Relaxed structures from a DFT study of interstitial Cu at the threading edge (a-type) dislocation in GaN (P63mc)

They can include metastable forms and reference structures, such as a clean host or a free molecule. Learned potentials proposed many of the starting structures, and made any amorphous part.

The defect in the perfect supercell (CuGa336N336, charge -1), relaxed in r2SCAN:
673
Lattice="17.5099 -19.2996 0 20.6935 19.2996 0 0 0 10.3674" pbc="T T T"
Ga 15.88 -14.653 0.007
Ga 19.142 -14.652 0.007
Ga 22.304 -14.698 0.006
Ga 11.135 -11.942 0.001
Ga 14.308 -11.92 0.012
Ga 17.511 -11.918 0.021
Ga 20.713 -11.918 0.012
Ga 23.886 -11.94 0.002
Ga 12.727 -9.177 0.002
Ga 15.916 -9.173 0.006
Ga 19.106 -9.173 0.006
Ga 22.294 -9.175 0.002
Ga 14.325 -6.424 0
Ga 17.511 -6.422 0.001
Ga 20.697 -6.423 0
Ga 33.411 4.6 0.006
Cu 17.514 -16.538 0.824
N 9.549 -9.189 1.95
N 7.959 -6.434 1.947
N 11.14 -6.428 1.95
N 27.062 -6.432 1.948
N 30.244 -6.436 1.945
N 6.369 -3.679 1.944
N 9.551 -3.674 1.947
N 12.734 -3.672 1.949
N 22.287 -3.672 1.95
N 25.47 -3.673 1.948
N 28.652 -3.677 1.946
N 31.834 -3.68 1.943
N 1.597 -0.913 1.943
N 4.781 -0.922 1.939
N 7.962 -0.919 1.946
N 11.145 -0.917 1.948
N 14.327 -0.916 1.949
N 17.511 -0.916 1.949
N 20.694 -0.917 1.949
N 23.877 -0.917 1.948
N 27.06 -0.918 1.947
N 30.242 -0.92 1.945
N 33.422 -0.923 1.939
N 36.607 -0.913 1.943
N 6.374 1.842 1.947
N 9.555 1.84 1.948
N 12.737 1.839 1.948
N 15.919 1.839 1.948
N 19.102 1.838 1.948
N 22.285 1.838 1.948
N 25.467 1.838 1.947
N 28.649 1.838 1.947
N 31.83 1.841 1.947
N 11.145 4.596 1.948
N 14.328 4.594 1.947
N 17.511 4.593 1.947
N 20.693 4.593 1.947
N 23.876 4.593 1.947
N 27.059 4.594 1.948
N 15.918 7.348 1.946
N 19.102 7.348 1.945
N 22.285 7.348 1.946
N 25.468 7.349 1.947
N 9.554 7.354 1.95
N 12.736 7.35 1.947
N 28.651 7.351 1.949
N 11.144 10.109 1.948
N 14.326 10.104 1.946
N 17.509 10.102 1.944
N 20.693 10.102 1.944
N 23.877 10.103 1.944
N 27.061 10.105 1.947
N 15.916 12.857 1.943
N 19.101 12.857 1.941
N 22.285 12.857 1.942
N 25.471 12.858 1.944
N 17.508 15.611 1.94
N 20.694 15.614 1.935
N 23.879 15.611 1.94
N 15.927 -14.673 1.998
N 19.093 -14.673 1.999
N 22.288 -14.698 1.956
N 11.139 -11.944 1.954
N 14.315 -11.927 1.962
N 17.51 -11.924 1.971
N 20.706 -11.926 1.962
N 23.882 -11.942 1.954
N 12.729 -9.18 1.954
N 15.916 -9.177 1.959
N 19.105 -9.177 1.959
N 22.293 -9.178 1.955
N 25.472 -9.187 1.951
N 14.325 -6.425 1.953
N 17.511 -6.425 1.954
N 20.697 -6.425 1.953
N 23.881 -6.427 1.951
N 15.919 -3.671 1.951
N 19.103 -3.671 1.951
N 3.176 1.837 1.953
N 35.028 1.836 1.952
N 7.962 4.598 1.951
N 30.242 4.596 1.95
N 33.426 4.6 1.956
N 17.51 -17.426 2.387
Ga 14.323 -15.616 2.592
Ga 20.698 -15.615 2.592
Ga 12.727 -12.858 2.597
Ga 22.294 -12.857 2.598
Ga 15.907 -12.82 2.609
Ga 19.114 -12.82 2.609
Ga 11.139 -10.104 2.592
Ga 14.32 -10.087 2.598
Ga 17.511 -10.083 2.603
Ga 20.702 -10.086 2.599
Ga 23.882 -10.102 2.592
Ga 27.063 -10.108 2.588
Ga 9.551 -7.35 2.588
Ga 28.652 -7.353 2.586
Ga 12.732 -7.341 2.592
Ga 15.917 -7.338 2.595
Ga 19.104 -7.337 2.595
Ga 22.29 -7.34 2.592
Ga 25.471 -7.348 2.589
Ga 4.782 -4.605 2.581
Ga 7.962 -4.597 2.585
Ga 11.143 -4.591 2.588
Ga 14.326 -4.587 2.59
Ga 17.511 -4.586 2.591
Ga 20.695 -4.587 2.591
Ga 23.879 -4.589 2.589
Ga 27.06 -4.594 2.586
Ga 30.241 -4.599 2.584
Ga 3.196 -1.852 2.571
Ga 35.008 -1.852 2.571
Ga 6.374 -1.842 2.583
Ga 9.555 -1.837 2.586
Ga 12.736 -1.835 2.588
Ga 15.919 -1.833 2.589
Ga 19.102 -1.833 2.589
Ga 22.285 -1.834 2.588
Ga 25.468 -1.836 2.587
Ga 28.649 -1.84 2.585
Ga 31.829 -1.844 2.582
Ga 1.614 0.905 2.649
Ga 4.787 0.915 2.574
Ga 7.967 0.919 2.585
Ga 11.147 0.92 2.587
Ga 14.328 0.921 2.587
Ga 17.511 0.921 2.587
Ga 20.693 0.921 2.587
Ga 23.876 0.92 2.587
Ga 27.057 0.919 2.586
Ga 30.237 0.917 2.585
Ga 33.416 0.914 2.574
Ga 36.59 0.905 2.648
Ga 6.374 3.679 2.591
Ga 9.555 3.677 2.588
Ga 12.737 3.676 2.587
Ga 15.919 3.676 2.586
Ga 19.102 3.676 2.586
Ga 22.285 3.675 2.586
Ga 25.467 3.675 2.586
Ga 28.648 3.676 2.587
Ga 31.83 3.677 2.59
Ga 7.964 6.437 2.59
Ga 11.145 6.433 2.587
Ga 14.327 6.431 2.586
Ga 17.51 6.43 2.585
Ga 20.693 6.43 2.585
Ga 23.876 6.43 2.585
Ga 27.059 6.432 2.587
Ga 30.24 6.435 2.59
Ga 12.734 9.188 2.586
Ga 15.917 9.185 2.584
Ga 19.101 9.184 2.583
Ga 22.285 9.184 2.583
Ga 25.469 9.186 2.585
Ga 28.652 9.189 2.588
Ga 14.323 11.941 2.584
Ga 17.508 11.939 2.582
Ga 20.693 11.938 2.581
Ga 23.879 11.939 2.582
Ga 27.063 11.942 2.585
Ga 15.912 14.693 2.581
Ga 19.1 14.693 2.578
Ga 22.287 14.693 2.578
Ga 20.694 17.452 2.564
Ga 17.51 -15.485 2.864
N 14.319 -15.612 4.544
N 20.702 -15.611 4.544
N 11.142 -10.105 4.544
N 23.88 -10.103 4.545
N 27.061 -10.108 4.541
N 9.553 -7.351 4.541
N 28.651 -7.354 4.539
N 12.734 -7.344 4.544
N 15.919 -7.341 4.547
N 19.103 -7.341 4.547
N 22.288 -7.342 4.545
N 25.469 -7.349 4.542
N 4.785 -4.607 4.533
N 7.964 -4.597 4.537
N 11.145 -4.592 4.54
N 14.327 -4.589 4.543
N 17.511 -4.588 4.544
N 20.694 -4.588 4.543
N 23.877 -4.59 4.541
N 27.059 -4.595 4.539
N 30.24 -4.599 4.536
N 3.203 -1.859 4.521
N 35.001 -1.86 4.521
N 6.375 -1.842 4.536
N 9.555 -1.838 4.538
N 12.737 -1.835 4.54
N 15.919 -1.834 4.541
N 19.102 -1.834 4.541
N 22.285 -1.835 4.541
N 25.467 -1.836 4.539
N 28.648 -1.84 4.538
N 31.829 -1.844 4.536
N 4.796 0.914 4.527
N 7.97 0.918 4.538
N 11.148 0.92 4.539
N 14.329 0.921 4.54
N 17.511 0.921 4.54
N 20.693 0.921 4.54
N 23.875 0.92 4.539
N 27.056 0.919 4.538
N 30.234 0.916 4.537
N 33.408 0.913 4.526
N 6.374 3.678 4.544
N 9.555 3.677 4.54
N 12.737 3.676 4.54
N 15.919 3.676 4.539
N 19.102 3.676 4.539
N 22.285 3.675 4.539
N 25.467 3.675 4.539
N 28.649 3.676 4.54
N 31.83 3.677 4.543
N 7.962 6.436 4.543
N 11.144 6.433 4.54
N 14.326 6.431 4.539
N 17.51 6.431 4.538
N 20.693 6.43 4.538
N 23.877 6.431 4.538
N 27.06 6.432 4.54
N 30.243 6.434 4.543
N 12.733 9.187 4.538
N 15.916 9.185 4.537
N 19.101 9.185 4.536
N 22.286 9.185 4.536
N 25.47 9.186 4.538
N 28.654 9.189 4.54
N 14.322 11.94 4.536
N 17.507 11.939 4.534
N 20.694 11.939 4.534
N 23.88 11.939 4.535
N 27.065 11.941 4.537
N 15.909 14.691 4.533
N 19.098 14.692 4.531
N 22.289 14.692 4.531
N 20.694 17.44 4.513
N 12.732 -12.859 4.55
N 22.289 -12.858 4.551
N 15.914 -12.841 4.562
N 19.108 -12.841 4.562
N 14.324 -10.093 4.55
N 17.511 -10.094 4.556
N 20.698 -10.092 4.55
N 1.624 0.896 4.627
N 36.581 0.896 4.626
N 17.511 -15.578 4.756
Ga 17.51 -17.489 5.174
Ga 15.862 -14.657 5.231
Ga 19.159 -14.656 5.231
Ga 22.304 -14.694 5.186
Ga 11.135 -11.94 5.185
Ga 14.313 -11.923 5.193
Ga 17.511 -11.926 5.201
Ga 20.708 -11.922 5.193
Ga 23.886 -11.939 5.185
Ga 9.548 -9.188 5.181
Ga 12.728 -9.178 5.185
Ga 15.916 -9.175 5.19
Ga 19.105 -9.174 5.19
Ga 22.293 -9.176 5.186
Ga 25.473 -9.185 5.182
Ga 7.96 -6.435 5.178
Ga 11.141 -6.428 5.181
Ga 14.325 -6.424 5.184
Ga 17.511 -6.423 5.185
Ga 20.696 -6.423 5.184
Ga 23.881 -6.426 5.182
Ga 27.062 -6.432 5.179
Ga 30.242 -6.437 5.176
Ga 6.372 -3.682 5.174
Ga 9.553 -3.675 5.178
Ga 12.735 -3.672 5.18
Ga 15.919 -3.67 5.182
Ga 19.103 -3.67 5.182
Ga 22.287 -3.671 5.181
Ga 25.469 -3.673 5.179
Ga 28.65 -3.678 5.177
Ga 31.831 -3.684 5.173
Ga 1.604 -0.976 5.152
Ga 36.6 -0.977 5.152
Ga 4.785 -0.926 5.171
Ga 7.966 -0.92 5.176
Ga 11.146 -0.917 5.178
Ga 14.328 -0.916 5.18
Ga 17.511 -0.916 5.18
Ga 20.694 -0.916 5.18
Ga 23.876 -0.917 5.179
Ga 27.058 -0.919 5.178
Ga 30.237 -0.922 5.175
Ga 33.419 -0.927 5.17
Ga 6.385 1.838 5.176
Ga 9.56 1.839 5.178
Ga 12.739 1.839 5.179
Ga 15.92 1.839 5.179
Ga 19.102 1.839 5.179
Ga 22.284 1.838 5.178
Ga 25.465 1.838 5.178
Ga 28.644 1.838 5.178
Ga 31.819 1.836 5.175
Ga 34.974 1.85 5.163
Ga 3.231 1.851 5.163
Ga 7.969 4.599 5.181
Ga 11.147 4.596 5.179
Ga 14.328 4.595 5.178
Ga 17.511 4.594 5.178
Ga 20.693 4.593 5.178
Ga 23.875 4.593 5.178
Ga 27.057 4.595 5.178
Ga 30.236 4.597 5.181
Ga 33.41 4.604 5.186
Ga 15.918 7.348 5.177
Ga 19.101 7.347 5.176
Ga 22.285 7.348 5.176
Ga 25.467 7.349 5.178
Ga 9.555 7.355 5.181
Ga 12.736 7.351 5.178
Ga 28.649 7.352 5.18
Ga 11.144 10.109 5.179
Ga 14.325 10.103 5.176
Ga 17.509 10.101 5.175
Ga 20.693 10.101 5.174
Ga 23.877 10.102 5.175
Ga 27.061 10.105 5.177
Ga 15.913 12.854 5.173
Ga 19.1 12.852 5.172
Ga 22.287 12.852 5.172
Ga 25.473 12.855 5.174
Ga 17.5 15.601 5.167
Ga 20.693 15.6 5.167
Ga 23.887 15.602 5.168
N 22.298 -14.695 7.141
N 11.137 -11.942 7.137
N 14.316 -11.93 7.146
N 20.705 -11.929 7.146
N 23.884 -11.94 7.138
N 9.549 -9.189 7.134
N 12.729 -9.181 7.138
N 15.917 -9.18 7.143
N 19.104 -9.18 7.143
N 22.292 -9.179 7.138
N 25.473 -9.186 7.134
N 7.96 -6.435 7.13
N 11.141 -6.429 7.133
N 14.326 -6.427 7.136
N 17.511 -6.426 7.138
N 20.696 -6.426 7.137
N 23.881 -6.427 7.134
N 27.062 -6.432 7.132
N 30.243 -6.437 7.129
N 6.371 -3.682 7.127
N 9.553 -3.675 7.131
N 12.735 -3.673 7.133
N 15.919 -3.671 7.135
N 19.103 -3.671 7.135
N 22.287 -3.672 7.134
N 25.469 -3.674 7.132
N 28.651 -3.677 7.13
N 31.832 -3.683 7.127
N 1.607 -1.002 7.092
N 36.596 -1.003 7.092
N 4.78 -0.923 7.128
N 7.964 -0.919 7.129
N 11.146 -0.917 7.131
N 14.328 -0.917 7.132
N 17.511 -0.917 7.133
N 20.694 -0.917 7.133
N 23.877 -0.918 7.132
N 27.058 -0.919 7.13
N 30.239 -0.921 7.128
N 33.424 -0.924 7.127
N 6.39 1.842 7.13
N 9.561 1.84 7.131
N 12.739 1.839 7.131
N 15.92 1.839 7.132
N 19.102 1.838 7.131
N 22.284 1.838 7.131
N 25.465 1.838 7.131
N 28.643 1.839 7.13
N 31.814 1.84 7.129
N 3.253 1.864 7.107
N 34.951 1.863 7.106
N 7.967 4.6 7.134
N 11.147 4.596 7.132
N 14.328 4.594 7.131
N 17.511 4.593 7.13
N 20.693 4.592 7.13
N 23.875 4.593 7.13
N 27.057 4.595 7.131
N 30.237 4.598 7.133
N 33.417 4.603 7.141
N 12.736 7.35 7.131
N 15.918 7.348 7.13
N 19.101 7.346 7.129
N 22.285 7.347 7.129
N 25.468 7.348 7.13
N 9.555 7.354 7.133
N 28.65 7.351 7.132
N 11.144 10.109 7.131
N 14.325 10.102 7.129
N 17.509 10.1 7.128
N 20.693 10.099 7.127
N 23.878 10.1 7.128
N 27.061 10.103 7.13
N 19.1 12.85 7.124
N 15.913 12.851 7.126
N 22.286 12.85 7.124
N 25.473 12.852 7.126
N 17.499 15.593 7.121
N 20.694 15.598 7.121
N 23.888 15.594 7.121
N 15.879 -14.672 7.165
N 19.142 -14.672 7.165
N 17.511 -11.937 7.155
N 17.51 -17.503 7.274
Ga 1.756 0.818 7.614
Ga 36.448 0.817 7.614
Ga 17.511 -15.536 7.672
Ga 14.299 -15.615 7.793
Ga 20.722 -15.614 7.794
Ga 12.725 -12.856 7.781
Ga 22.297 -12.854 7.781
Ga 15.905 -12.826 7.799
Ga 19.116 -12.825 7.799
Ga 11.139 -10.103 7.776
Ga 14.32 -10.089 7.781
Ga 17.511 -10.089 7.785
Ga 20.702 -10.088 7.782
Ga 23.883 -10.101 7.776
Ga 27.063 -10.107 7.772
Ga 9.552 -7.351 7.772
Ga 28.651 -7.354 7.77
Ga 12.732 -7.342 7.775
Ga 15.918 -7.34 7.778
Ga 19.104 -7.339 7.778
Ga 22.289 -7.341 7.776
Ga 25.471 -7.348 7.773
Ga 4.788 -4.615 7.766
Ga 7.964 -4.598 7.769
Ga 11.144 -4.591 7.772
Ga 14.327 -4.588 7.774
Ga 17.511 -4.587 7.775
Ga 20.695 -4.588 7.774
Ga 23.878 -4.59 7.772
Ga 27.059 -4.595 7.77
Ga 30.239 -4.6 7.768
Ga 3.211 -1.884 7.769
Ga 34.992 -1.885 7.768
Ga 6.379 -1.846 7.766
Ga 9.557 -1.839 7.77
Ga 12.737 -1.835 7.771
Ga 15.92 -1.834 7.772
Ga 19.102 -1.834 7.772
Ga 22.285 -1.835 7.772
Ga 25.467 -1.837 7.771
Ga 28.647 -1.841 7.769
Ga 31.825 -1.847 7.765
Ga 4.821 0.912 7.777
Ga 7.977 0.917 7.771
Ga 11.151 0.92 7.771
Ga 14.33 0.921 7.771
Ga 17.511 0.921 7.771
Ga 20.693 0.92 7.771
Ga 23.874 0.92 7.771
Ga 27.053 0.918 7.77
Ga 30.226 0.916 7.77
Ga 33.383 0.911 7.776
Ga 6.383 3.68 7.773
Ga 9.559 3.677 7.772
Ga 12.738 3.676 7.771
Ga 15.919 3.676 7.77
Ga 19.102 3.675 7.77
Ga 22.284 3.675 7.77
Ga 25.466 3.675 7.77
Ga 28.645 3.676 7.771
Ga 31.822 3.678 7.773
Ga 7.966 6.438 7.774
Ga 11.146 6.433 7.771
Ga 14.327 6.431 7.77
Ga 17.51 6.43 7.769
Ga 20.693 6.429 7.769
Ga 23.876 6.43 7.769
Ga 27.058 6.432 7.771
Ga 30.239 6.435 7.774
Ga 12.734 9.187 7.77
Ga 15.917 9.184 7.768
Ga 19.101 9.183 7.767
Ga 22.285 9.183 7.767
Ga 25.469 9.185 7.769
Ga 28.652 9.188 7.771
Ga 14.321 11.937 7.768
Ga 17.506 11.935 7.766
Ga 20.693 11.934 7.765
Ga 23.88 11.936 7.766
Ga 27.065 11.939 7.769
Ga 15.906 14.683 7.765
Ga 19.097 14.683 7.761
Ga 22.29 14.683 7.761
Ga 20.694 17.425 7.763
Ga 17.51 -17.714 9.392
N 17.511 -15.526 9.633
N 1.707 0.814 9.582
N 36.496 0.814 9.582
N 14.324 -15.623 9.745
N 20.697 -15.622 9.745
N 12.733 -12.862 9.734
N 22.288 -12.861 9.734
N 11.142 -10.106 9.729
N 14.322 -10.091 9.733
N 17.511 -10.091 9.737
N 20.699 -10.09 9.734
N 23.879 -10.104 9.729
N 27.061 -10.108 9.725
N 9.553 -7.352 9.724
N 28.651 -7.354 9.723
N 12.734 -7.343 9.728
N 15.918 -7.341 9.73
N 19.103 -7.34 9.731
N 22.288 -7.341 9.728
N 25.469 -7.349 9.725
N 4.786 -4.611 9.718
N 7.964 -4.598 9.721
N 11.145 -4.591 9.724
N 14.327 -4.588 9.726
N 17.511 -4.587 9.727
N 20.695 -4.588 9.727
N 23.878 -4.59 9.725
N 27.059 -4.595 9.723
N 30.24 -4.599 9.72
N 3.202 -1.87 9.719
N 35.002 -1.871 9.719
N 6.375 -1.843 9.718
N 9.555 -1.837 9.722
N 12.737 -1.835 9.724
N 15.919 -1.834 9.725
N 19.102 -1.833 9.725
N 22.285 -1.834 9.724
N 25.467 -1.836 9.723
N 28.648 -1.84 9.721
N 31.828 -1.844 9.717
N 4.785 0.919 9.728
N 7.966 0.919 9.723
N 11.147 0.92 9.723
N 14.329 0.921 9.724
N 17.511 0.921 9.724
N 20.693 0.921 9.724
N 23.876 0.92 9.723
N 27.057 0.919 9.723
N 30.238 0.917 9.722
N 33.42 0.918 9.727
N 6.373 3.678 9.726
N 9.554 3.677 9.724
N 12.736 3.676 9.723
N 15.919 3.676 9.723
N 19.102 3.676 9.723
N 22.285 3.675 9.723
N 25.468 3.675 9.723
N 28.65 3.675 9.724
N 31.831 3.676 9.726
N 7.962 6.436 9.727
N 11.143 6.433 9.724
N 14.326 6.431 9.722
N 17.51 6.43 9.722
N 20.693 6.43 9.721
N 23.877 6.43 9.722
N 27.06 6.431 9.723
N 30.243 6.434 9.726
N 12.733 9.187 9.722
N 15.916 9.185 9.721
N 19.101 9.184 9.72
N 22.286 9.184 9.72
N 25.47 9.186 9.721
N 28.654 9.188 9.724
N 14.321 11.939 9.72
N 17.507 11.938 9.718
N 20.694 11.938 9.717
N 23.88 11.939 9.719
N 27.066 11.94 9.721
N 15.907 14.688 9.717
N 19.099 14.691 9.714
N 22.288 14.691 9.714
N 20.694 17.45 9.717
N 15.911 -12.831 9.75
N 19.111 -12.83 9.75
Ga 9.548 -9.188 10.365
Ga 25.473 -9.186 10.365
Ga 7.96 -6.435 10.361
Ga 11.141 -6.427 10.365
Ga 23.881 -6.426 10.365
Ga 27.062 -6.432 10.363
Ga 30.242 -6.437 10.36
Ga 6.372 -3.682 10.358
Ga 9.553 -3.675 10.362
Ga 12.735 -3.671 10.364
Ga 15.919 -3.67 10.365
Ga 19.103 -3.669 10.366
Ga 22.287 -3.671 10.365
Ga 25.469 -3.673 10.363
Ga 28.65 -3.678 10.361
Ga 31.831 -3.684 10.358
Ga 1.611 -0.964 10.357
Ga 36.592 -0.964 10.357
Ga 4.786 -0.928 10.355
Ga 7.965 -0.92 10.36
Ga 11.146 -0.917 10.362
Ga 14.328 -0.916 10.363
Ga 17.511 -0.915 10.364
Ga 20.694 -0.916 10.363
Ga 23.877 -0.917 10.363
Ga 27.058 -0.919 10.362
Ga 30.238 -0.922 10.36
Ga 33.418 -0.929 10.355
Ga 3.184 1.831 10.363
Ga 6.38 1.839 10.364
Ga 9.558 1.839 10.363
Ga 12.738 1.839 10.363
Ga 15.92 1.839 10.363
Ga 19.102 1.839 10.362
Ga 22.284 1.839 10.362
Ga 25.466 1.838 10.362
Ga 28.646 1.838 10.362
Ga 31.824 1.838 10.364
Ga 35.02 1.83 10.363
Ga 7.968 4.598 10.365
Ga 11.147 4.596 10.363
Ga 14.328 4.594 10.362
Ga 17.51 4.593 10.361
Ga 20.693 4.593 10.361
Ga 23.876 4.593 10.361
Ga 27.057 4.594 10.362
Ga 30.237 4.596 10.365
Ga 15.918 7.348 10.361
Ga 19.101 7.347 10.36
Ga 22.285 7.347 10.36
Ga 25.468 7.349 10.361
Ga 9.555 7.354 10.364
Ga 12.736 7.35 10.362
Ga 28.649 7.352 10.364
Ga 11.144 10.109 10.362
Ga 14.325 10.102 10.36
Ga 17.509 10.101 10.359
Ga 20.693 10.1 10.358
Ga 23.877 10.101 10.359
Ga 27.061 10.104 10.361
Ga 15.913 12.852 10.358
Ga 19.1 12.851 10.356
Ga 22.286 12.852 10.356
Ga 25.474 12.853 10.359
Ga 17.499 15.594 10.357
Ga 20.693 15.599 10.352
Ga 23.887 15.595 10.357
